Relaxed structures from a DFT study of the surface groups on amorphous Si2N2O with 1.7 NH2, 3.4 OH and 3.4 NH per nm²

They can include metastable forms, forms that only their symmetry keeps from distorting, and reference structures, such as a clean host or a free molecule. Many lattices were held, and may come from another functional. Learned potentials proposed many of the starting structures, and made any amorphous part.

A slab (24 H, 38 N, 18 O and 35 Si atoms), relaxed in r2SCAN+rVV10 with the first 43 atoms held:
115
Lattice="10.922 0 0 0.0679 10.7905 0 0 0 22" pbc="T T F"
H 0.708 9.594 4.75
H 10.115 7.177 5.54
N 0.896 10.101 5.603
H 7.609 5.787 5.731
H 3.106 3.447 5.93
H 0.412 4.178 5.901
H 4.85 7.588 5.889
H 6.426 8.573 6.031
H 3.903 5.499 6.236
H 7.761 3.693 6.399
O 9.733 1.228 6.535
H 4.053 0.94 6.673
N 7.094 8.241 6.706
Si 10.594 10.637 6.706
N 2.712 3.195 6.829
Si 10.137 7.73 6.915
N 7.232 0.273 7.011
Si 4.576 6.609 6.956
Si 7.427 6.565 6.98
N 9.49 9.339 6.976
Si 1.631 9.395 7.052
H 3.095 9.39 7.088
N 7.762 3.069 7.186
Si 1.142 3.917 7.153
H 6.286 0.528 7.275
Si 8.35 1.5 7.333
N 0.922 7.84 7.378
Si 7.85 9.495 7.611
Si 3.59 1.934 7.659
N 6.018 6.035 7.832
N 8.939 6.819 7.81
N 0.775 10.541 8.019
N 3.588 7.161 8.219
O 0.424 2.97 8.321
N 1.164 5.246 8.304
Si 1.85 6.815 8.415
O 4.874 2.335 8.585
O 2.588 1.441 8.819
Si 8.107 3.356 8.883
N 8.503 1.684 9.055
N 9.365 4.446 9.19
Si 0.161 4.258 9.344
Si 9.002 6.091 9.298
Si 1.458 0.439 9.357
N 7.652 9.656 9.364
Si 6.162 5.466 9.479
N 6.687 3.828 9.704
Si 3.834 7.177 9.938
Si 7.765 0.536 10.003
Si 5.568 2.564 10.04
O 10.338 6.606 10.039
O 2.452 10.035 10.02
N 7.522 6.31 10.137
N 2.103 7.255 10.098
O 4.795 5.889 10.249
N 0.431 1.04 10.632
N 6.265 1.106 10.715
Si 1.806 8.78 10.816
N 0.135 9.107 10.818
O 4.392 8.376 10.89
O 4.6 3.361 11.052
N 0.42 4.018 11.072
Si 7.958 9.213 11.079
Si 10.423 7.641 11.299
N 8.798 10.731 11.284
Si 10.465 10.612 11.425
Si 0.831 2.415 11.616
N 8.825 7.915 11.722
Si 7.999 6.416 11.779
N 2.449 2.228 12.075
Si 5.926 0.187 12.207
N 6.637 9.342 12.182
Si 3.676 3.373 12.351
Si 3.985 8.978 12.41
Si 10.745 5.072 12.456
N 8.981 5.154 12.501
N 0.362 6.741 12.45
N 2.308 8.681 12.468
N 4.312 10.688 12.509
O 3.173 4.822 12.848
O 10.9 2.146 13.012
N 6.872 6.456 13.041
O 10.725 10.465 13.052
Si 3.242 1.129 13.166
O 6.61 1.038 13.436
Si 1.373 7.672 13.524
Si 6.445 8.103 13.467
N 4.356 2.428 13.639
O 6.727 3.764 13.669
Si 7.713 5.059 13.732
N 4.772 8.211 13.699
N 0.604 4.572 13.902
Si 0.329 0.872 13.977
Si 6.004 2.375 14.142
H 4.242 7.465 14.148
Si 2.244 5.011 14.212
N 2.013 0.675 14.268
H 0.33 3.681 14.289
H 10.783 9.095 14.259
N 2.348 6.678 14.53
O 0.493 8.473 14.646
O 7.34 8.526 14.772
H 2.28 10.743 14.953
H 3.337 3.37 15.174
H 7.744 7.783 15.235
N 8.297 5.263 15.315
H 9.543 0.862 15.399
O 10.5 0.958 15.407
H 9.264 5.548 15.418
O 2.822 4.144 15.459
H 2.207 6.918 15.506
N 6.296 2.195 15.813
H 8.06 4.569 16.009
H 6.242 1.261 16.194
H 5.903 2.858 16.466

A slab (24 H, 38 N, 18 O and 35 Si atoms), relaxed in rev-vdW-DF2 with the first 43 atoms held:
115
Lattice="10.922 0 0 0.0679 10.7905 0 0 0 22" pbc="T T F"
H 0.708 9.594 4.75
H 10.115 7.177 5.54
N 0.896 10.101 5.603
H 7.609 5.787 5.731
H 3.106 3.447 5.93
H 0.412 4.178 5.901
H 4.85 7.588 5.889
H 6.426 8.573 6.031
H 3.903 5.499 6.236
H 7.761 3.693 6.399
O 9.733 1.228 6.535
H 4.053 0.94 6.673
N 7.094 8.241 6.706
Si 10.594 10.637 6.706
N 2.712 3.195 6.829
Si 10.137 7.73 6.915
N 7.232 0.273 7.011
Si 4.576 6.609 6.956
Si 7.427 6.565 6.98
N 9.49 9.339 6.976
Si 1.631 9.395 7.052
H 3.095 9.39 7.088
N 7.762 3.069 7.186
Si 1.142 3.917 7.153
H 6.286 0.528 7.275
Si 8.35 1.5 7.333
N 0.922 7.84 7.378
Si 7.85 9.495 7.611
Si 3.59 1.934 7.659
N 6.018 6.035 7.832
N 8.939 6.819 7.81
N 0.775 10.541 8.019
N 3.588 7.161 8.219
O 0.424 2.97 8.321
N 1.164 5.246 8.304
Si 1.85 6.815 8.415
O 4.874 2.335 8.585
O 2.588 1.441 8.819
Si 8.107 3.356 8.883
N 8.503 1.684 9.055
N 9.365 4.446 9.19
Si 0.161 4.258 9.344
Si 9.002 6.091 9.298
Si 1.453 0.437 9.371
N 7.642 9.649 9.373
Si 6.156 5.461 9.486
N 6.687 3.823 9.726
Si 7.76 0.533 10.016
O 10.354 6.593 10.047
Si 3.835 7.178 9.954
O 2.473 10.04 10.037
Si 5.556 2.558 10.061
N 7.517 6.319 10.149
N 2.099 7.249 10.114
O 4.783 5.871 10.271
N 0.425 1.043 10.654
N 6.255 1.099 10.739
Si 1.814 8.782 10.845
N 0.133 9.11 10.831
O 4.401 8.377 10.923
O 4.592 3.363 11.088
N 0.426 4.02 11.088
Si 7.944 9.194 11.097
Si 10.43 7.632 11.322
N 8.781 10.727 11.314
Si 10.456 10.612 11.458
Si 0.826 2.417 11.648
Si 7.991 6.392 11.806
N 8.825 7.9 11.757
N 2.443 2.231 12.143
Si 5.93 0.189 12.249
N 6.626 9.328 12.224
Si 3.682 3.381 12.41
N 8.978 5.127 12.541
Si 10.751 5.059 12.491
N 0.37 6.733 12.485
N 2.304 8.684 12.512
Si 3.994 8.972 12.463
N 4.31 10.691 12.567
O 3.189 4.849 12.907
O 10.863 2.149 13.043
N 6.863 6.438 13.082
O 10.71 10.449 13.099
Si 3.231 1.125 13.243
O 6.639 1.036 13.483
Si 6.453 8.093 13.53
Si 1.362 7.676 13.579
N 4.357 2.431 13.716
O 6.737 3.768 13.815
Si 7.733 5.069 13.809
N 4.771 8.209 13.774
Si 0.297 0.877 14.033
N 0.605 4.566 13.958
Si 6.012 2.353 14.236
H 4.229 7.466 14.237
H 0.326 3.668 14.349
Si 2.251 5.016 14.284
H 10.735 9.086 14.31
N 1.988 0.679 14.35
N 2.347 6.693 14.609
O 0.454 8.463 14.71
O 7.364 8.505 14.844
H 2.251 10.751 15.054
H 3.362 3.365 15.231
H 7.807 7.746 15.271
H 9.477 0.901 15.445
N 8.368 5.363 15.375
H 9.367 5.576 15.427
O 10.447 0.981 15.466
O 2.832 4.137 15.539
H 2.181 6.934 15.591
N 6.295 2.098 15.909
H 8.1 4.742 16.139
H 6.242 1.139 16.253
H 5.919 2.745 16.6

A slab (24 H, 38 N, 18 O and 35 Si atoms), relaxed in PBEsol with the first 43 atoms held:
115
Lattice="10.922 0 0 0.0679 10.7905 0 0 0 22" pbc="T T F"
H 0.708 9.594 4.75
H 10.115 7.177 5.54
N 0.896 10.101 5.603
H 7.609 5.787 5.731
H 3.106 3.447 5.93
H 0.412 4.178 5.901
H 4.85 7.588 5.889
H 6.426 8.573 6.031
H 3.903 5.499 6.236
H 7.761 3.693 6.399
O 9.733 1.228 6.535
H 4.053 0.94 6.673
N 7.094 8.241 6.706
Si 10.594 10.637 6.706
N 2.712 3.195 6.829
Si 10.137 7.73 6.915
N 7.232 0.273 7.011
Si 4.576 6.609 6.956
Si 7.427 6.565 6.98
N 9.49 9.339 6.976
Si 1.631 9.395 7.052
H 3.095 9.39 7.088
N 7.762 3.069 7.186
Si 1.142 3.917 7.153
H 6.286 0.528 7.275
Si 8.35 1.5 7.333
N 0.922 7.84 7.378
Si 7.85 9.495 7.611
Si 3.59 1.934 7.659
N 6.018 6.035 7.832
N 8.939 6.819 7.81
N 0.775 10.541 8.019
N 3.588 7.161 8.219
O 0.424 2.97 8.321
N 1.164 5.246 8.304
Si 1.85 6.815 8.415
O 4.874 2.335 8.585
O 2.588 1.441 8.819
Si 8.107 3.356 8.883
N 8.503 1.684 9.055
N 9.365 4.446 9.19
Si 0.161 4.258 9.344
Si 9.002 6.091 9.298
Si 1.456 0.435 9.369
N 7.649 9.648 9.371
Si 6.159 5.463 9.481
N 6.688 3.826 9.718
Si 3.834 7.179 9.947
Si 7.764 0.528 10.009
O 10.356 6.587 10.049
O 2.473 10.036 10.025
Si 5.568 2.556 10.053
N 7.519 6.318 10.141
N 2.099 7.248 10.109
O 4.787 5.877 10.261
N 0.435 1.041 10.659
N 6.266 1.098 10.73
Si 1.822 8.781 10.837
N 0.141 9.112 10.839
O 4.402 8.385 10.898
O 4.613 3.36 11.085
N 0.423 4.016 11.085
Si 7.951 9.199 11.093
Si 10.436 7.631 11.318
N 8.79 10.727 11.309
Si 10.464 10.612 11.461
Si 0.839 2.417 11.646
N 8.829 7.903 11.747
Si 7.999 6.396 11.793
N 2.458 2.234 12.13
Si 5.945 0.194 12.24
N 6.631 9.33 12.22
Si 3.695 3.381 12.398
Si 4.013 8.982 12.435
N 8.987 5.141 12.538
Si 10.758 5.066 12.477
N 0.383 6.734 12.474
N 2.325 8.685 12.492
N 4.327 10.7 12.549
O 3.195 4.846 12.878
O 10.893 2.153 13.049
N 6.847 6.428 13.042
O 10.708 10.46 13.104
Si 3.252 1.132 13.225
O 6.647 1.053 13.463
Si 6.445 8.077 13.513
Si 1.389 7.676 13.555
N 4.371 2.443 13.711
N 4.768 8.206 13.746
Si 7.735 5.095 13.795
O 6.771 3.775 13.857
N 0.607 4.572 13.941
Si 0.332 0.878 14.027
Si 6.026 2.359 14.233
H 4.199 7.474 14.202
H 10.832 9.146 14.237
N 2.018 0.668 14.324
H 0.36 3.64 14.277
Si 2.258 5.011 14.251
N 2.369 6.686 14.579
O 0.503 8.489 14.672
O 7.34 8.416 14.847
H 2.278 10.72 15.008
H 3.404 3.37 15.131
H 7.799 7.617 15.196
N 8.373 5.494 15.338
H 9.391 5.613 15.361
H 9.541 0.888 15.464
O 10.51 0.979 15.469
O 2.844 4.112 15.481
H 2.191 6.926 15.56
N 6.293 2.071 15.896
H 6.21 1.108 16.223
H 8.069 4.957 16.151
H 5.933 2.718 16.597
